Relaxed structures from a DFT study of interstitial F at the 1/2⟨110⟩ edge dislocation in Pd (Fm-3m)

They can include metastable forms and reference structures, such as a clean host or a free molecule. Learned potentials proposed many of the starting structures, and made any amorphous part.

The defect in the dipole's cell (FPd744), relaxed in PBEsol with the first 504 atoms held:
745
Lattice="42.7653 0 0 0.0709 26.8455 2.3746 0 0 9.4982" pbc="T T T"
Pd 42.672 1.163 0.729
Pd 2.759 1.301 0.702
Pd 5.615 1.403 0.681
Pd 8.49 1.445 0.675
Pd 11.375 1.429 0.677
Pd 14.242 1.353 0.69
Pd 28.56 7.422 0.691
Pd 31.296 7.415 0.692
Pd 34.032 7.45 0.688
Pd 25.825 7.469 0.686
Pd 36.768 7.527 0.678
Pd 23.094 7.56 0.677
Pd 17.703 7.836 0.699
Pd 2.09 7.926 0.721
Pd 34.149 0.783 0.792
Pd 36.985 0.884 0.775
Pd 39.826 1.018 0.753
Pd 15.075 7.994 0.783
Pd 4.701 8.055 0.832
Pd 12.482 8.064 0.921
Pd 9.889 8.043 1.013
Pd 7.291 8.064 0.969
Pd 1.243 3.424 1.444
Pd 15.761 3.484 1.424
Pd 4.111 3.552 1.403
Pd 7.01 3.616 1.367
Pd 9.948 3.619 1.358
Pd 12.875 3.589 1.381
Pd 32.707 2.965 1.535
Pd 35.514 3.035 1.523
Pd 38.33 3.146 1.502
Pd 41.16 3.28 1.475
Pd 27.237 9.691 1.487
Pd 29.941 9.666 1.484
Pd 32.646 9.678 1.485
Pd 35.349 9.732 1.488
Pd 24.538 9.759 1.493
Pd 38.043 9.832 1.492
Pd 21.853 9.876 1.502
Pd 19.187 10.027 1.525
Pd 40.721 9.968 1.505
Pd 0.616 10.122 1.538
Pd 35.27 16.51 1.518
Pd 16.535 10.191 1.566
Pd 3.267 10.27 1.586
Pd 5.924 10.349 1.65
Pd 13.882 10.313 1.624
Pd 37.923 16.639 1.573
Pd 40.577 16.795 1.613
Pd 0.483 16.94 1.633
Pd 3.171 17.056 1.639
Pd 5.872 17.128 1.643
Pd 11.281 17.143 1.644
Pd 13.982 17.092 1.639
Pd 8.577 17.154 1.645
Pd 11.226 10.348 1.686
Pd 8.577 10.352 1.699
Pd 8.475 5.786 1.98
Pd 11.438 5.781 2
Pd 14.426 5.729 2.107
Pd 5.493 5.775 2.059
Pd 39.642 5.413 2.242
Pd 20.17 5.457 2.229
Pd 42.453 5.544 2.21
Pd 17.334 5.599 2.187
Pd 2.546 5.68 2.16
Pd 25.754 5.236 2.28
Pd 28.529 5.183 2.29
Pd 31.3 5.176 2.292
Pd 34.073 5.216 2.284
Pd 22.97 5.331 2.259
Pd 36.852 5.298 2.267
Pd 31.292 11.929 2.282
Pd 33.977 11.957 2.293
Pd 36.66 12.037 2.307
Pd 39.332 12.167 2.324
Pd 41.996 12.32 2.348
Pd 4.317 26.004 2.342
Pd 12.827 26.043 2.337
Pd 7.152 26.075 2.332
Pd 9.99 26.089 2.332
Pd 1.894 12.47 2.375
Pd 15.253 12.525 2.39
Pd 4.564 12.58 2.404
Pd 7.238 12.622 2.434
Pd 9.909 12.623 2.443
Pd 12.581 12.602 2.422
Pd 36.459 18.837 2.372
Pd 39.099 18.989 2.442
Pd 4.473 19.346 2.444
Pd 7.209 19.397 2.438
Pd 9.945 19.406 2.438
Pd 12.681 19.374 2.441
Pd 35.701 25.475 2.435
Pd 38.553 25.603 2.409
Pd 41.402 25.748 2.385
Pd 1.48 25.888 2.362
Pd 41.786 19.131 2.461
Pd 1.74 19.254 2.455
Pd 9.933 1.444 3.05
Pd 21.734 7.62 3.048
Pd 38.132 7.58 3.047
Pd 40.849 7.706 3.042
Pd 38.405 0.949 3.139
Pd 41.248 1.09 3.115
Pd 1.333 1.235 3.09
Pd 15.671 1.293 3.078
Pd 4.186 1.359 3.065
Pd 7.05 1.432 3.051
Pd 12.811 1.399 3.056
Pd 27.192 7.44 3.064
Pd 29.928 7.414 3.066
Pd 32.664 7.428 3.065
Pd 24.458 7.51 3.056
Pd 35.4 7.484 3.058
Pd 0.767 7.849 3.065
Pd 19.036 7.759 3.056
Pd 16.382 7.917 3.107
Pd 3.401 8 3.143
Pd 35.302 14.25 3.103
Pd 37.971 14.367 3.131
Pd 35.567 0.828 3.159
Pd 13.777 8.047 3.224
Pd 40.634 14.519 3.158
Pd 0.533 14.671 3.181
Pd 3.207 14.797 3.197
Pd 13.942 14.833 3.203
Pd 5.89 14.87 3.212
Pd 8.575 14.893 3.223
Pd 11.259 14.882 3.219
Pd 3.027 21.535 3.233
Pd 5.805 21.612 3.218
Pd 8.577 21.646 3.212
Pd 11.348 21.633 3.215
Pd 5.997 8.076 3.279
Pd 37.345 21.156 3.336
Pd 40.196 21.293 3.289
Pd 0.238 21.423 3.258
Pd 8.589 8.047 3.383
Pd 11.187 8.053 3.356
Pd 8.476 3.621 3.733
Pd 11.417 3.611 3.74
Pd 17.194 3.412 3.819
Pd 42.581 3.352 3.835
Pd 2.674 3.493 3.799
Pd 14.322 3.546 3.776
Pd 5.555 3.595 3.758
Pd 31.305 2.949 3.912
Pd 34.11 2.994 3.905
Pd 36.921 3.086 3.888
Pd 39.743 3.211 3.863
Pd 25.887 9.719 3.865
Pd 28.589 9.673 3.86
Pd 31.293 9.667 3.858
Pd 33.998 9.699 3.861
Pd 23.193 9.812 3.871
Pd 36.698 9.776 3.864
Pd 20.518 9.949 3.886
Pd 39.384 9.897 3.871
Pd 42.053 10.044 3.894
Pd 17.86 10.109 3.918
Pd 1.941 10.2 3.935
Pd 36.597 16.566 3.922
Pd 4.595 10.321 3.991
Pd 12.553 10.34 4.032
Pd 15.209 10.262 3.968
Pd 39.249 16.718 3.97
Pd 41.91 16.87 4
Pd 1.825 17.003 4.012
Pd 4.52 17.098 4.015
Pd 7.224 17.146 4.019
Pd 12.632 17.124 4.016
Pd 9.929 17.153 4.02
Pd 41.49 23.557 4.024
Pd 1.553 23.69 3.998
Pd 4.367 23.796 3.978
Pd 12.782 23.831 3.973
Pd 7.174 23.86 3.968
Pd 9.977 23.872 3.967
Pd 9.901 10.349 4.076
Pd 7.252 10.355 4.055
Pd 35.778 23.281 4.095
Pd 38.644 23.414 4.054
Pd 6.989 5.788 4.382
Pd 9.954 5.783 4.352
Pd 12.933 5.767 4.423
Pd 4.006 5.738 4.491
Pd 15.892 5.67 4.529
Pd 24.363 5.279 4.645
Pd 21.572 5.391 4.62
Pd 38.245 5.352 4.63
Pd 18.758 5.527 4.585
Pd 41.043 5.477 4.601
Pd 1.108 5.613 4.563
Pd 27.142 5.204 4.661
Pd 29.914 5.174 4.666
Pd 32.686 5.19 4.664
Pd 35.461 5.252 4.652
Pd 32.635 11.937 4.661
Pd 35.319 11.989 4.675
Pd 37.998 12.097 4.69
Pd 40.665 12.242 4.71
Pd 0.562 12.397 4.736
Pd 35.158 18.776 4.685
Pd 42.824 25.82 4.747
Pd 2.899 25.951 4.726
Pd 5.735 26.046 4.71
Pd 14.246 25.999 4.718
Pd 8.571 26.089 4.706
Pd 11.409 26.073 4.708
Pd 3.228 12.533 4.763
Pd 16.587 12.46 4.75
Pd 5.901 12.609 4.794
Pd 8.574 12.625 4.817
Pd 11.244 12.617 4.81
Pd 13.917 12.572 4.78
Pd 37.772 18.913 4.79
Pd 40.437 19.062 4.831
Pd 0.378 19.195 4.834
Pd 3.105 19.305 4.824
Pd 5.841 19.377 4.815
Pd 8.577 19.406 4.812
Pd 11.313 19.395 4.813
Pd 37.128 25.535 4.797
Pd 39.978 25.675 4.771
Pd 5.615 1.403 5.43
Pd 8.49 1.445 5.424
Pd 11.375 1.429 5.426
Pd 14.242 1.353 5.44
Pd 28.56 7.422 5.44
Pd 31.296 7.415 5.441
Pd 34.032 7.45 5.437
Pd 25.825 7.469 5.435
Pd 36.768 7.527 5.427
Pd 23.094 7.56 5.426
Pd 39.493 7.641 5.417
Pd 20.381 7.686 5.423
Pd 17.703 7.836 5.448
Pd 42.196 7.776 5.423
Pd 34.149 0.783 5.541
Pd 36.985 0.884 5.524
Pd 39.826 1.018 5.502
Pd 42.672 1.163 5.478
Pd 2.759 1.301 5.452
Pd 2.09 7.926 5.47
Pd 15.075 7.994 5.532
Pd 33.965 14.218 5.462
Pd 36.638 14.301 5.492
Pd 39.303 14.441 5.519
Pd 41.965 14.597 5.545
Pd 4.701 8.055 5.581
Pd 1.869 14.739 5.564
Pd 4.548 14.841 5.579
Pd 7.233 14.886 5.593
Pd 9.917 14.891 5.597
Pd 12.601 14.864 5.586
Pd 41.603 21.359 5.647
Pd 1.634 21.482 5.619
Pd 4.417 21.579 5.599
Pd 7.191 21.635 5.588
Pd 9.963 21.645 5.587
Pd 12.735 21.609 5.594
Pd 7.291 8.064 5.718
Pd 12.482 8.064 5.67
Pd 35.89 21.095 5.75
Pd 38.778 21.224 5.683
Pd 9.889 8.043 5.763
Pd 7.01 3.616 6.116
Pd 9.948 3.619 6.107
Pd 12.875 3.589 6.13
Pd 41.16 3.28 6.225
Pd 1.243 3.424 6.193
Pd 15.761 3.484 6.173
Pd 4.111 3.552 6.153
Pd 27.237 9.691 6.236
Pd 29.941 9.666 6.233
Pd 32.646 9.678 6.234
Pd 35.349 9.732 6.237
Pd 24.538 9.759 6.242
Pd 38.043 9.832 6.241
Pd 32.707 2.965 6.284
Pd 35.514 3.035 6.272
Pd 38.33 3.146 6.251
Pd 21.853 9.876 6.251
Pd 19.187 10.027 6.274
Pd 40.721 9.968 6.254
Pd 0.616 10.122 6.287
Pd 16.535 10.191 6.316
Pd 3.267 10.27 6.336
Pd 35.27 16.51 6.268
Pd 37.923 16.639 6.322
Pd 5.771 23.834 6.346
Pd 8.575 23.873 6.341
Pd 11.379 23.858 6.343
Pd 5.924 10.349 6.399
Pd 11.226 10.348 6.435
Pd 13.882 10.313 6.373
Pd 8.577 10.352 6.448
Pd 40.577 16.795 6.362
Pd 0.483 16.94 6.382
Pd 3.171 17.056 6.388
Pd 5.872 17.128 6.392
Pd 11.281 17.143 6.393
Pd 13.982 17.092 6.388
Pd 8.577 17.154 6.395
Pd 37.213 23.344 6.448
Pd 40.069 23.486 6.413
Pd 0.141 23.626 6.385
Pd 2.961 23.748 6.362
Pd 8.475 5.786 6.729
Pd 11.438 5.781 6.749
Pd 5.493 5.775 6.808
Pd 17.334 5.599 6.937
Pd 2.546 5.68 6.909
Pd 14.426 5.729 6.856
Pd 25.754 5.236 7.029
Pd 28.529 5.183 7.039
Pd 31.3 5.176 7.041
Pd 34.073 5.216 7.034
Pd 22.97 5.331 7.008
Pd 36.852 5.298 7.016
Pd 39.642 5.413 6.991
Pd 20.17 5.457 6.978
Pd 42.453 5.544 6.959
Pd 31.292 11.929 7.031
Pd 33.977 11.957 7.042
Pd 36.66 12.037 7.057
Pd 39.332 12.167 7.073
Pd 41.996 12.32 7.097
Pd 1.894 12.47 7.124
Pd 15.253 12.525 7.139
Pd 36.459 18.837 7.121
Pd 41.402 25.748 7.134
Pd 1.48 25.888 7.111
Pd 4.317 26.004 7.091
Pd 12.827 26.043 7.086
Pd 7.152 26.075 7.082
Pd 9.99 26.089 7.081
Pd 4.564 12.58 7.153
Pd 7.238 12.622 7.183
Pd 9.909 12.623 7.192
Pd 12.581 12.602 7.171
Pd 39.099 18.989 7.191
Pd 41.786 19.131 7.21
Pd 1.74 19.254 7.204
Pd 4.473 19.346 7.193
Pd 7.209 19.397 7.187
Pd 9.945 19.406 7.187
Pd 12.681 19.374 7.19
Pd 35.701 25.475 7.185
Pd 38.553 25.603 7.159
Pd 1.333 1.235 7.839
Pd 15.671 1.293 7.827
Pd 4.186 1.359 7.814
Pd 7.05 1.432 7.799
Pd 9.933 1.444 7.799
Pd 12.811 1.399 7.805
Pd 27.192 7.44 7.813
Pd 29.928 7.414 7.815
Pd 32.664 7.428 7.814
Pd 24.458 7.51 7.805
Pd 35.4 7.484 7.807
Pd 21.734 7.62 7.797
Pd 38.132 7.58 7.796
Pd 40.849 7.706 7.791
Pd 0.767 7.849 7.814
Pd 19.036 7.759 7.804
Pd 35.567 0.828 7.908
Pd 38.405 0.949 7.887
Pd 41.248 1.09 7.864
Pd 16.382 7.917 7.856
Pd 3.401 8 7.892
Pd 35.302 14.25 7.852
Pd 37.971 14.367 7.88
Pd 40.634 14.519 7.907
Pd 0.533 14.671 7.93
Pd 3.207 14.797 7.946
Pd 13.777 8.047 7.973
Pd 5.997 8.076 8.028
Pd 13.942 14.833 7.953
Pd 5.89 14.87 7.961
Pd 8.575 14.893 7.972
Pd 11.259 14.883 7.968
Pd 40.196 21.293 8.038
Pd 0.238 21.423 8.007
Pd 3.027 21.535 7.982
Pd 5.805 21.612 7.967
Pd 8.577 21.646 7.961
Pd 11.348 21.633 7.964
Pd 8.589 8.047 8.132
Pd 11.187 8.053 8.105
Pd 37.345 21.156 8.085
Pd 2.674 3.493 8.548
Pd 14.322 3.546 8.525
Pd 5.555 3.595 8.507
Pd 8.476 3.621 8.482
Pd 11.417 3.611 8.489
Pd 36.921 3.086 8.637
Pd 39.743 3.211 8.612
Pd 17.194 3.412 8.568
Pd 42.581 3.352 8.584
Pd 25.887 9.719 8.614
Pd 28.589 9.673 8.609
Pd 31.293 9.667 8.607
Pd 33.998 9.699 8.61
Pd 23.193 9.812 8.62
Pd 36.698 9.776 8.613
Pd 20.518 9.949 8.635
Pd 39.384 9.897 8.62
Pd 42.053 10.044 8.642
Pd 31.305 2.949 8.66
Pd 34.11 2.994 8.654
Pd 17.86 10.109 8.667
Pd 1.941 10.2 8.684
Pd 4.595 10.321 8.74
Pd 15.209 10.262 8.717
Pd 36.597 16.566 8.671
Pd 39.249 16.718 8.719
Pd 41.91 16.87 8.749
Pd 1.553 23.69 8.748
Pd 4.367 23.796 8.727
Pd 12.782 23.831 8.722
Pd 7.174 23.86 8.717
Pd 9.977 23.872 8.716
Pd 9.901 10.349 8.825
Pd 12.553 10.34 8.781
Pd 7.252 10.355 8.804
Pd 1.825 17.003 8.761
Pd 4.52 17.098 8.764
Pd 7.224 17.146 8.768
Pd 12.632 17.124 8.765
Pd 9.929 17.153 8.769
Pd 35.778 23.281 8.844
Pd 38.644 23.414 8.804
Pd 41.49 23.557 8.773
Pd 6.989 5.788 9.131
Pd 9.954 5.783 9.101
Pd 4.006 5.738 9.24
Pd 12.933 5.767 9.172
Pd 18.758 5.527 9.334
Pd 1.108 5.613 9.312
Pd 15.892 5.67 9.278
Pd 27.142 5.204 9.41
Pd 29.914 5.174 9.415
Pd 32.686 5.19 9.413
Pd 24.363 5.279 9.394
Pd 35.461 5.252 9.401
Pd 21.572 5.391 9.368
Pd 38.245 5.352 9.379
Pd 41.043 5.477 9.35
Pd 32.635 11.937 9.41
Pd 35.319 11.989 9.424
Pd 37.998 12.097 9.438
Pd 35.158 18.776 9.434
Pd 40.665 12.242 9.459
Pd 0.562 12.397 9.485
Pd 3.228 12.533 9.512
Pd 16.587 12.46 9.499
Pd 5.901 12.609 9.543
Pd 13.917 12.572 9.529
Pd 37.772 18.913 9.539
Pd 37.128 25.535 9.546
Pd 39.978 25.675 9.52
Pd 42.824 25.82 9.496
Pd 2.899 25.951 9.474
Pd 5.735 26.046 9.459
Pd 14.246 25.999 9.467
Pd 8.571 26.089 9.455
Pd 11.409 26.073 9.457
Pd 8.574 12.625 9.566
Pd 11.244 12.617 9.559
Pd 40.437 19.062 9.58
Pd 0.378 19.195 9.583
Pd 3.105 19.305 9.573
Pd 5.841 19.377 9.564
Pd 8.577 19.406 9.561
Pd 11.313 19.395 9.562
Pd 39.493 7.641 10.166
Pd 20.381 7.686 10.172
Pd 42.196 7.776 10.172
Pd 33.965 14.218 10.21
Pd 36.638 14.301 10.241
Pd 39.303 14.441 10.268
Pd 41.965 14.597 10.294
Pd 1.869 14.739 10.313
Pd 4.548 14.841 10.328
Pd 7.233 14.886 10.342
Pd 9.917 14.891 10.346
Pd 12.601 14.864 10.335
Pd 4.417 21.579 10.348
Pd 7.191 21.635 10.337
Pd 9.963 21.645 10.336
Pd 12.735 21.609 10.343
Pd 38.778 21.224 10.432
Pd 41.603 21.359 10.396
Pd 1.634 21.482 10.368
Pd 35.89 21.095 10.499
Pd 0.141 23.626 11.134
Pd 2.961 23.748 11.111
Pd 5.771 23.834 11.095
Pd 8.575 23.873 11.09
Pd 11.379 23.858 11.092
Pd 37.213 23.344 11.197
Pd 40.069 23.486 11.162
Pd 22.808 0.917 0.749
Pd 19.96 1.072 0.729
Pd 17.102 1.227 0.713
Pd 25.641 0.808 0.774
Pd 28.485 0.763 0.789
Pd 31.322 0.752 0.798
Pd 27.096 2.983 1.528
Pd 29.904 2.957 1.535
Pd 24.288 3.062 1.512
Pd 21.47 3.187 1.485
Pd 18.627 3.337 1.459
Pd 24.641 16.517 1.526
Pd 27.305 16.472 1.465
Pd 32.61 16.452 1.467
Pd 21.982 16.662 1.562
Pd 19.331 16.848 1.595
Pd 16.664 16.99 1.618
F 25.341 21.114 1.893
Pd 31.26 18.738 2.174
Pd 28.649 18.771 2.164
Pd 28.608 11.933 2.284
Pd 25.925 11.973 2.299
Pd 23.246 12.068 2.315
Pd 20.577 12.216 2.333
Pd 26.046 18.731 2.263
Pd 33.854 18.736 2.259
Pd 15.664 25.949 2.35
Pd 17.917 12.382 2.36
Pd 23.421 18.842 2.352
Pd 20.787 19.04 2.409
Pd 18.104 19.185 2.428
Pd 15.398 19.299 2.436
Pd 24.232 25.501 2.396
Pd 27.123 25.45 2.431
Pd 21.369 25.652 2.371
Pd 18.508 25.816 2.363
Pd 30.001 25.412 2.456
Pd 32.864 25.415 2.462
Pd 24.226 0.845 3.135
Pd 21.389 0.99 3.112
Pd 18.533 1.151 3.095
Pd 27.283 14.209 3.079
Pd 29.954 14.19 3.064
Pd 32.628 14.195 3.075
Pd 24.609 14.268 3.11
Pd 21.941 14.404 3.133
Pd 27.057 0.761 3.154
Pd 29.909 0.751 3.173
Pd 32.745 0.765 3.175
Pd 19.281 14.575 3.155
Pd 16.616 14.726 3.179
Pd 19.652 21.354 3.241
Pd 16.881 21.481 3.23
Pd 14.114 21.577 3.222
Pd 22.476 21.189 3.252
Pd 34.442 21.048 3.418
Pd 31.521 21.024 3.525
Pd 28.63 21.051 3.583
Pd 20.052 3.26 3.846
Pd 28.63 16.468 3.823
Pd 31.282 16.451 3.823
Pd 25.692 3.011 3.894
Pd 28.497 2.958 3.906
Pd 22.882 3.119 3.873
Pd 25.975 16.484 3.875
Pd 33.94 16.47 3.866
Pd 23.312 16.589 3.92
Pd 20.663 16.77 3.955
Pd 18 16.923 3.981
Pd 15.322 17.045 4.002
Pd 25.895 21.043 3.979
Pd 24.17 23.261 4.018
Pd 21.257 23.465 4.001
Pd 18.405 23.626 3.999
Pd 15.586 23.748 3.985
Pd 32.927 23.222 4.146
Pd 27.168 23.287 4.131
Pd 30.055 23.231 4.164
Pd 29.962 18.758 4.526
Pd 32.56 18.728 4.586
Pd 27.356 18.769 4.577
Pd 27.266 11.948 4.665
Pd 29.95 11.924 4.655
Pd 24.584 12.014 4.683
Pd 21.91 12.14 4.698
Pd 19.247 12.301 4.72
Pd 24.73 18.771 4.678
Pd 22.807 25.559 4.747
Pd 19.943 25.731 4.74
Pd 17.087 25.885 4.731
Pd 22.122 18.961 4.766
Pd 19.449 19.113 4.792
Pd 16.751 19.244 4.805
Pd 14.037 19.34 4.812
Pd 25.662 25.429 4.779
Pd 28.576 25.424 4.826
Pd 31.443 25.407 4.842
Pd 34.289 25.438 4.828
Pd 28.619 14.194 5.442
Pd 31.291 14.186 5.441
Pd 28.47 0.735 5.53
Pd 25.643 0.789 5.516
Pd 22.813 0.915 5.498
Pd 19.963 1.071 5.478
Pd 17.103 1.226 5.461
Pd 25.946 14.232 5.468
Pd 23.274 14.333 5.496
Pd 20.611 14.493 5.517
Pd 17.949 14.653 5.541
Pd 31.321 0.749 5.551
Pd 15.278 14.785 5.565
Pd 21.047 21.277 5.6
Pd 18.265 21.417 5.604
Pd 15.497 21.533 5.599
Pd 23.865 21.107 5.676
Pd 32.988 21.027 5.841
Pd 30.088 21.03 5.912
Pd 27.226 21.028 6.131
Pd 21.471 3.187 6.234
Pd 18.627 3.337 6.207
Pd 27.303 16.467 6.215
Pd 29.957 16.453 6.189
Pd 32.61 16.453 6.216
Pd 29.898 2.949 6.282
Pd 27.095 2.977 6.273
Pd 24.292 3.06 6.258
Pd 24.639 16.526 6.278
Pd 21.988 16.683 6.313
Pd 19.33 16.844 6.341
Pd 16.661 16.987 6.365
Pd 25.588 23.186 6.407
Pd 22.681 23.391 6.379
Pd 19.826 23.55 6.375
Pd 16.995 23.69 6.365
Pd 14.182 23.796 6.353
Pd 28.603 23.238 6.523
Pd 31.49 23.217 6.535
Pd 34.356 23.243 6.498
Pd 28.659 18.743 6.912
Pd 31.259 18.738 6.922
Pd 28.609 11.931 7.033
Pd 25.926 11.975 7.048
Pd 26.048 18.749 6.986
Pd 33.854 18.737 7.01
Pd 23.246 12.07 7.064
Pd 20.577 12.217 7.081
Pd 17.916 12.38 7.108
Pd 23.44 18.873 7.119
Pd 20.777 19.03 7.147
Pd 24.237 25.479 7.136
Pd 21.374 25.65 7.122
Pd 18.514 25.812 7.11
Pd 15.665 25.947 7.099
Pd 18.095 19.178 7.172
Pd 15.395 19.298 7.183
Pd 27.087 25.375 7.16
Pd 30 25.401 7.211
Pd 32.862 25.411 7.213
Pd 18.532 1.152 7.844
Pd 27.283 14.209 7.828
Pd 29.953 14.189 7.814
Pd 32.627 14.195 7.824
Pd 29.889 0.736 7.91
Pd 27.059 0.771 7.899
Pd 32.738 0.763 7.922
Pd 24.23 0.854 7.884
Pd 21.388 0.994 7.862
Pd 24.61 14.27 7.858
Pd 21.94 14.403 7.879
Pd 19.278 14.569 7.902
Pd 16.615 14.724 7.928
Pd 22.387 21.192 7.942
Pd 19.635 21.346 7.974
Pd 16.877 21.479 7.976
Pd 14.113 21.577 7.97
Pd 25.372 21.045 8.108
Pd 34.445 21.049 8.168
Pd 28.737 21.031 8.284
Pd 31.556 21.024 8.25
Pd 25.694 3.018 8.643
Pd 22.882 3.121 8.622
Pd 20.051 3.261 8.595
Pd 25.972 16.489 8.621
Pd 28.628 16.465 8.572
Pd 31.281 16.452 8.573
Pd 33.939 16.471 8.615
Pd 28.499 2.962 8.654
Pd 23.308 16.581 8.668
Pd 20.653 16.754 8.7
Pd 17.995 16.919 8.729
Pd 18.404 23.625 8.746
Pd 15.587 23.747 8.733
Pd 15.321 17.045 8.751
Pd 27.051 23.145 8.813
Pd 24.127 23.304 8.785
Pd 21.245 23.47 8.762
Pd 30.043 23.225 8.916
Pd 32.926 23.225 8.897
Pd 32.556 18.729 9.336
Pd 27.328 18.771 9.304
Pd 29.95 18.75 9.284
Pd 27.268 11.948 9.414
Pd 29.95 11.925 9.405
Pd 24.585 12.013 9.43
Pd 21.91 12.137 9.446
Pd 24.734 18.764 9.438
Pd 19.246 12.298 9.469
Pd 22.081 18.917 9.498
Pd 19.43 19.106 9.539
Pd 25.671 25.441 9.52
Pd 28.519 25.373 9.548
Pd 22.805 25.569 9.506
Pd 19.94 25.735 9.49
Pd 17.087 25.885 9.479
Pd 16.745 19.244 9.555
Pd 14.036 19.34 9.562
Pd 31.426 25.401 9.589
Pd 34.287 25.439 9.577
Pd 25.947 14.23 10.218
Pd 28.618 14.199 10.193
Pd 31.289 14.189 10.191
Pd 23.274 14.325 10.245
Pd 23.615 21.056 10.216
Pd 20.609 14.485 10.266
Pd 17.949 14.653 10.291
Pd 15.279 14.785 10.315
Pd 15.494 21.534 10.349
Pd 20.981 21.271 10.359
Pd 18.253 21.42 10.356
Pd 27.432 21.045 10.572
Pd 32.976 21.028 10.599
Pd 30.129 21.033 10.667
Pd 29.955 16.46 10.942
Pd 22.687 23.383 11.149
Pd 19.813 23.558 11.131
Pd 16.99 23.693 11.116
Pd 14.181 23.796 11.102
Pd 34.356 23.242 11.246
Pd 25.69 23.337 11.195
Pd 31.495 23.227 11.288
Pd 28.607 23.258 11.284
